Relaxed structures from a DFT study of CuO(cod) adsorbed on Cu(111)

They can include metastable forms and reference structures, such as a clean host or a free molecule. Learned potentials proposed many of the starting structures, and made any amorphous part.

A slab (C8Cu101H12O), relaxed in rev-vdW-DF2 with the first 50 atoms held:
122
Lattice="12.7551 0 0 -6.3776 11.0463 0 0 0 25" pbc="T T F"
Cu 1.275 0.736 6
Cu 3.826 0.736 6
Cu 6.378 0.736 6
Cu 8.929 0.736 6
Cu 11.48 0.736 6
Cu 0 2.946 6
Cu 2.551 2.946 6
Cu 5.102 2.946 6
Cu 7.653 2.946 6
Cu 10.204 2.946 6
Cu -1.276 5.155 6
Cu 1.275 5.155 6
Cu 3.826 5.155 6
Cu 6.378 5.155 6
Cu 8.929 5.155 6
Cu -2.551 7.364 6
Cu 0 7.364 6
Cu 2.551 7.364 6
Cu 5.102 7.364 6
Cu 7.653 7.364 6
Cu -3.827 9.573 6
Cu -1.276 9.573 6
Cu 1.275 9.573 6
Cu 3.826 9.573 6
Cu 6.378 9.573 6
Cu 0 0 8.083
Cu 2.551 0 8.083
Cu 5.102 0 8.083
Cu 7.653 0 8.083
Cu 10.204 0 8.083
Cu -1.276 2.209 8.083
Cu 1.276 2.209 8.083
Cu 3.826 2.209 8.083
Cu 6.378 2.209 8.083
Cu 8.929 2.209 8.083
Cu -2.551 4.418 8.083
Cu 0 4.418 8.083
Cu 2.551 4.418 8.083
Cu 5.102 4.418 8.083
Cu 7.653 4.418 8.083
Cu -3.827 6.628 8.083
Cu -1.276 6.628 8.083
Cu 1.275 6.628 8.083
Cu 3.826 6.628 8.083
Cu 6.378 6.628 8.083
Cu -5.102 8.837 8.083
Cu -2.551 8.837 8.083
Cu 0 8.837 8.083
Cu 2.551 8.837 8.083
Cu 5.102 8.837 8.083
Cu 5.105 1.47 10.15
Cu 7.65 1.468 10.145
Cu 10.201 1.473 10.145
Cu -1.269 3.692 10.145
Cu 1.272 3.689 10.149
Cu 3.825 3.687 10.146
Cu 6.374 3.689 10.148
Cu 8.941 3.694 10.141
Cu -0.008 5.901 10.147
Cu 2.541 5.9 10.144
Cu -1.278 8.105 10.147
Cu 3.818 8.1 10.146
Cu -2.552 10.309 10.15
Cu 2.545 10.302 10.141
Cu 0 1.474 10.155
Cu 2.551 1.473 10.152
Cu -2.574 5.886 10.193
Cu 5.119 5.881 10.182
Cu 7.652 5.879 10.185
Cu -3.828 8.097 10.151
Cu 1.268 8.103 10.152
Cu 6.374 8.097 10.15
Cu -5.104 10.311 10.152
Cu -0.004 10.315 10.158
Cu 5.1 10.309 10.153
Cu 7.713 2.875 12.138
Cu 1.275 0.738 12.219
Cu 3.818 0.729 12.215
Cu 8.944 0.707 12.195
Cu 11.486 0.729 12.223
Cu 0.009 2.949 12.223
Cu 5.04 2.929 12.193
Cu 10.263 2.925 12.184
Cu 2.527 2.95 12.208
Cu -1.268 5.162 12.221
Cu 1.261 5.167 12.218
Cu 3.783 5.168 12.207
Cu -2.551 7.38 12.218
Cu -0.009 7.377 12.218
Cu 2.533 7.375 12.221
Cu 5.079 7.386 12.21
Cu 7.649 7.412 12.2
Cu -3.824 9.585 12.22
Cu -1.279 9.583 12.219
Cu 1.263 9.58 12.217
Cu 3.818 9.572 12.219
Cu 6.372 9.584 12.218
Cu 6.364 0.754 12.266
Cu 6.299 5.195 12.313
Cu 8.967 5.177 12.342
O 7.592 4.325 13.47
Cu 6.492 2.768 14.229
H 3.956 2.576 14.822
H 7.812 0.341 14.927
H 9.005 2.363 15.061
H 4.642 0.337 15.238
C 4.799 2.43 15.508
H 5.105 4.52 15.51
C 7.461 1.076 15.66
C 8.139 2.253 15.726
C 5.452 3.569 15.931
C 4.933 1.03 16.047
H 8.304 4.309 16.181
C 6.338 0.634 16.562
H -0.01 10.582 16.643
C 7.912 3.404 16.672
H 4.192 0.878 16.855
C 6.437 3.659 17.076
H 6.378 4.671 17.503
H 6.495 1.023 17.577
H 8.516 3.261 17.587
H 6.136 2.969 17.876

A slab (C8Cu101H12O), relaxed in rev-vdW-DF2 with the first 50 atoms held:
122
Lattice="12.7551 0 0 -6.3776 11.0463 0 0 0 25" pbc="T T F"
Cu 1.275 0.736 6
Cu 3.826 0.736 6
Cu 6.378 0.736 6
Cu 8.929 0.736 6
Cu 11.48 0.736 6
Cu 0 2.946 6
Cu 2.551 2.946 6
Cu 5.102 2.946 6
Cu 7.653 2.946 6
Cu 10.204 2.946 6
Cu -1.276 5.155 6
Cu 1.275 5.155 6
Cu 3.826 5.155 6
Cu 6.378 5.155 6
Cu 8.929 5.155 6
Cu -2.551 7.364 6
Cu 0 7.364 6
Cu 2.551 7.364 6
Cu 5.102 7.364 6
Cu 7.653 7.364 6
Cu -3.827 9.573 6
Cu -1.276 9.573 6
Cu 1.275 9.573 6
Cu 3.826 9.573 6
Cu 6.378 9.573 6
Cu 0 0 8.083
Cu 2.551 0 8.083
Cu 5.102 0 8.083
Cu 7.653 0 8.083
Cu 10.204 0 8.083
Cu -1.276 2.209 8.083
Cu 1.276 2.209 8.083
Cu 3.826 2.209 8.083
Cu 6.378 2.209 8.083
Cu 8.929 2.209 8.083
Cu -2.551 4.418 8.083
Cu 0 4.418 8.083
Cu 2.551 4.418 8.083
Cu 5.102 4.418 8.083
Cu 7.653 4.418 8.083
Cu -3.827 6.628 8.083
Cu -1.276 6.628 8.083
Cu 1.275 6.628 8.083
Cu 3.826 6.628 8.083
Cu 6.378 6.628 8.083
Cu -5.102 8.837 8.083
Cu -2.551 8.837 8.083
Cu 0 8.837 8.083
Cu 2.551 8.837 8.083
Cu 5.102 8.837 8.083
Cu -0.01 1.472 10.149
Cu 7.65 1.47 10.145
Cu 10.199 1.47 10.147
Cu -1.278 3.689 10.146
Cu 1.273 3.689 10.145
Cu 3.824 3.688 10.148
Cu 6.364 3.691 10.144
Cu 8.914 3.693 10.145
Cu 2.551 5.9 10.142
Cu 5.101 5.902 10.149
Cu 1.278 8.101 10.142
Cu 2.55 10.299 10.139
Cu 2.545 1.474 10.152
Cu 5.097 1.473 10.154
Cu -2.554 5.88 10.185
Cu -0.019 5.885 10.181
Cu 7.675 5.882 10.194
Cu -3.83 8.099 10.15
Cu -1.275 8.097 10.15
Cu 3.828 8.104 10.153
Cu 6.374 8.105 10.15
Cu -5.107 10.31 10.152
Cu -2.553 10.31 10.153
Cu -0.002 10.308 10.151
Cu 5.098 10.318 10.16
Cu 10.123 2.872 12.146
Cu 1.272 0.732 12.217
Cu 3.816 0.739 12.219
Cu 6.359 0.727 12.22
Cu 8.898 0.704 12.191
Cu 0.05 2.933 12.188
Cu 5.081 2.947 12.222
Cu 7.581 2.923 12.181
Cu 2.564 2.952 12.208
Cu 1.305 5.169 12.209
Cu 3.827 5.167 12.216
Cu 6.356 5.161 12.218
Cu -2.556 7.412 12.199
Cu 0.013 7.389 12.208
Cu 2.555 7.377 12.216
Cu 5.097 7.376 12.222
Cu 7.643 7.378 12.22
Cu -3.838 9.585 12.222
Cu -1.278 9.584 12.218
Cu 1.27 9.573 12.214
Cu 3.823 9.58 12.217
Cu 6.367 9.582 12.223
Cu 11.478 0.757 12.27
Cu -1.205 5.206 12.303
Cu 8.884 5.165 12.35
O -2.477 4.325 13.471
Cu -1.385 2.768 14.229
H 1.156 2.509 14.796
H 9.998 0.375 14.955
H 8.859 2.429 15.085
H 0.414 0.294 15.236
C 0.313 2.392 15.488
H 0.066 4.489 15.474
C 10.375 1.107 15.679
C 9.728 2.302 15.742
C -0.305 3.552 15.906
C 0.149 1.001 16.041
H 9.616 4.363 16.188
C 11.496 0.646 16.575
C 9.995 3.453 16.678
H 5.062 10.597 16.67
H 0.895 0.838 16.842
C -1.275 3.679 17.061
H -1.188 4.695 17.474
H 11.359 1.052 17.587
H 9.4 3.329 17.603
H -0.979 2.993 17.867

A slab (C8Cu101H12O), relaxed in rev-vdW-DF2 with the first 50 atoms held:
122
Lattice="12.7551 0 0 -6.3776 11.0463 0 0 0 25" pbc="T T F"
Cu 1.275 0.736 6
Cu 3.826 0.736 6
Cu 6.378 0.736 6
Cu 8.929 0.736 6
Cu 11.48 0.736 6
Cu 0 2.946 6
Cu 2.551 2.946 6
Cu 5.102 2.946 6
Cu 7.653 2.946 6
Cu 10.204 2.946 6
Cu -1.276 5.155 6
Cu 1.275 5.155 6
Cu 3.826 5.155 6
Cu 6.378 5.155 6
Cu 8.929 5.155 6
Cu -2.551 7.364 6
Cu 0 7.364 6
Cu 2.551 7.364 6
Cu 5.102 7.364 6
Cu 7.653 7.364 6
Cu -3.827 9.573 6
Cu -1.276 9.573 6
Cu 1.275 9.573 6
Cu 3.826 9.573 6
Cu 6.378 9.573 6
Cu 0 0 8.083
Cu 2.551 0 8.083
Cu 5.102 0 8.083
Cu 7.653 0 8.083
Cu 10.204 0 8.083
Cu -1.276 2.209 8.083
Cu 1.276 2.209 8.083
Cu 3.826 2.209 8.083
Cu 6.378 2.209 8.083
Cu 8.929 2.209 8.083
Cu -2.551 4.418 8.083
Cu 0 4.418 8.083
Cu 2.551 4.418 8.083
Cu 5.102 4.418 8.083
Cu 7.653 4.418 8.083
Cu -3.827 6.628 8.083
Cu -1.276 6.628 8.083
Cu 1.275 6.628 8.083
Cu 3.826 6.628 8.083
Cu 6.378 6.628 8.083
Cu -5.102 8.837 8.083
Cu -2.551 8.837 8.083
Cu 0 8.837 8.083
Cu 2.551 8.837 8.083
Cu 5.102 8.837 8.083
Cu 2.543 1.482 10.147
Cu 5.092 1.482 10.144
Cu 1.273 3.687 10.147
Cu 6.368 3.683 10.146
Cu 8.925 3.679 10.15
Cu -0.001 5.891 10.149
Cu 5.096 5.884 10.141
Cu 3.823 8.097 10.146
Cu 6.374 8.101 10.146
Cu -5.095 10.32 10.145
Cu -2.554 10.317 10.149
Cu -0.001 10.314 10.147
Cu 2.547 10.317 10.148
Cu 5.114 10.322 10.141
Cu -0.023 1.468 10.193
Cu 7.669 1.463 10.182
Cu 10.203 1.461 10.184
Cu -1.277 3.679 10.151
Cu 3.819 3.686 10.153
Cu -2.553 5.893 10.152
Cu 2.547 5.897 10.158
Cu 7.65 5.891 10.153
Cu -3.827 8.102 10.155
Cu -1.276 8.102 10.152
Cu 1.279 8.099 10.15
Cu 3.886 9.504 12.136
Cu 1.282 0.745 12.221
Cu 3.812 0.748 12.218
Cu 6.334 0.749 12.208
Cu 0 2.963 12.218
Cu 2.542 2.959 12.218
Cu 5.084 2.957 12.221
Cu 7.629 2.97 12.21
Cu 10.199 2.995 12.199
Cu -1.273 5.167 12.22
Cu 1.272 5.165 12.218
Cu 3.814 5.162 12.218
Cu 6.368 5.155 12.219
Cu 8.922 5.166 12.218
Cu 5.116 7.336 12.197
Cu -2.552 7.367 12.219
Cu -0.01 7.357 12.213
Cu 7.658 7.358 12.223
Cu -3.818 9.578 12.223
Cu -1.299 9.578 12.209
Cu 1.216 9.557 12.195
Cu 6.436 9.553 12.184
Cu 8.848 0.78 12.31
Cu 11.518 0.761 12.34
Cu 2.539 7.382 12.266
O 3.761 10.958 13.468
Cu 2.674 9.409 14.235
H 0.165 9.05 14.826
H 4.154 7.053 14.946
H 5.217 9.146 15.08
H 0.986 6.858 15.247
H 7.562 0.017 15.519
C 1.017 8.957 15.51
C 3.758 7.765 15.68
C 4.361 8.981 15.745
C 1.595 10.136 15.935
C 1.234 7.569 16.053
H 4.396 11.044 16.193
C 2.658 7.257 16.576
H 2.751 6.164 16.659
C 4.058 10.119 16.686
H 0.5 7.378 16.86
C 2.569 10.285 17.084
H 8.826 0.246 17.511
H 2.787 7.656 17.592
H 4.666 10.017 17.605
H 2.307 9.579 17.883

A slab (C8Cu101H12O), relaxed in rev-vdW-DF2 with the first 50 atoms held:
122
Lattice="12.7551 0 0 -6.3776 11.0463 0 0 0 25" pbc="T T F"
Cu 1.275 0.736 6
Cu 3.826 0.736 6
Cu 6.378 0.736 6
Cu 8.929 0.736 6
Cu 11.48 0.736 6
Cu 0 2.946 6
Cu 2.551 2.946 6
Cu 5.102 2.946 6
Cu 7.653 2.946 6
Cu 10.204 2.946 6
Cu -1.276 5.155 6
Cu 1.275 5.155 6
Cu 3.826 5.155 6
Cu 6.378 5.155 6
Cu 8.929 5.155 6
Cu -2.551 7.364 6
Cu 0 7.364 6
Cu 2.551 7.364 6
Cu 5.102 7.364 6
Cu 7.653 7.364 6
Cu -3.827 9.573 6
Cu -1.276 9.573 6
Cu 1.275 9.573 6
Cu 3.826 9.573 6
Cu 6.378 9.573 6
Cu 0 0 8.083
Cu 2.551 0 8.083
Cu 5.102 0 8.083
Cu 7.653 0 8.083
Cu 10.204 0 8.083
Cu -1.276 2.209 8.083
Cu 1.276 2.209 8.083
Cu 3.826 2.209 8.083
Cu 6.378 2.209 8.083
Cu 8.929 2.209 8.083
Cu -2.551 4.418 8.083
Cu 0 4.418 8.083
Cu 2.551 4.418 8.083
Cu 5.102 4.418 8.083
Cu 7.653 4.418 8.083
Cu -3.827 6.628 8.083
Cu -1.276 6.628 8.083
Cu 1.275 6.628 8.083
Cu 3.826 6.628 8.083
Cu 6.378 6.628 8.083
Cu -5.102 8.837 8.083
Cu -2.551 8.837 8.083
Cu 0 8.837 8.083
Cu 2.551 8.837 8.083
Cu 5.102 8.837 8.083
Cu 5.104 1.47 10.148
Cu 7.65 1.47 10.146
Cu 10.201 1.473 10.146
Cu -1.269 3.692 10.145
Cu 1.272 3.689 10.149
Cu 3.824 3.686 10.145
Cu 6.375 3.689 10.148
Cu 8.94 3.694 10.143
Cu -0.009 5.901 10.147
Cu 2.54 5.901 10.143
Cu -1.278 8.105 10.147
Cu 3.817 8.101 10.146
Cu 6.374 8.098 10.15
Cu 2.545 10.303 10.141
Cu 0 1.474 10.155
Cu 2.551 1.473 10.153
Cu -2.575 5.886 10.194
Cu 5.118 5.882 10.18
Cu 7.652 5.88 10.183
Cu -3.828 8.098 10.151
Cu 1.267 8.103 10.152
Cu -5.104 10.311 10.153
Cu -2.552 10.31 10.151
Cu -0.004 10.315 10.156
Cu 5.099 10.309 10.153
Cu 7.714 2.874 12.144
Cu 1.274 0.739 12.22
Cu 3.818 0.731 12.22
Cu 8.943 0.708 12.197
Cu 11.485 0.729 12.223
Cu 0.009 2.95 12.223
Cu 5.042 2.928 12.188
Cu 10.263 2.925 12.186
Cu 2.528 2.951 12.21
Cu -1.27 5.163 12.221
Cu 1.261 5.167 12.218
Cu 3.783 5.168 12.204
Cu -2.552 7.381 12.218
Cu -0.01 7.377 12.218
Cu 2.533 7.375 12.222
Cu 5.078 7.388 12.21
Cu 7.648 7.413 12.2
Cu -3.824 9.586 12.221
Cu -1.279 9.583 12.218
Cu 1.262 9.579 12.215
Cu 3.817 9.573 12.219
Cu 6.371 9.585 12.218
Cu 6.362 0.753 12.259
Cu 6.299 5.199 12.305
Cu 8.963 5.179 12.343
O 7.582 4.327 13.47
Cu 6.483 2.767 14.232
H 8.143 0.674 14.811
H 3.957 2.274 14.891
H 4.769 4.471 15.117
H -0.341 10.76 15.246
H 8.864 2.808 15.526
C 7.521 1.189 15.554
C 4.793 2.413 15.585
C 5.272 3.698 15.713
C 7.958 2.404 15.99
C 6.34 0.4 16.055
H 6.782 5.085 16.234
H 4.235 0.567 16.489
C 5.109 1.236 16.485
C 6.29 4.215 16.697
H 0.275 10.8 16.897
C 7.374 3.197 17.133
H 5.23 1.589 17.519
H 8.186 3.761 17.617
H 5.771 4.598 17.596
H 6.973 2.517 17.896
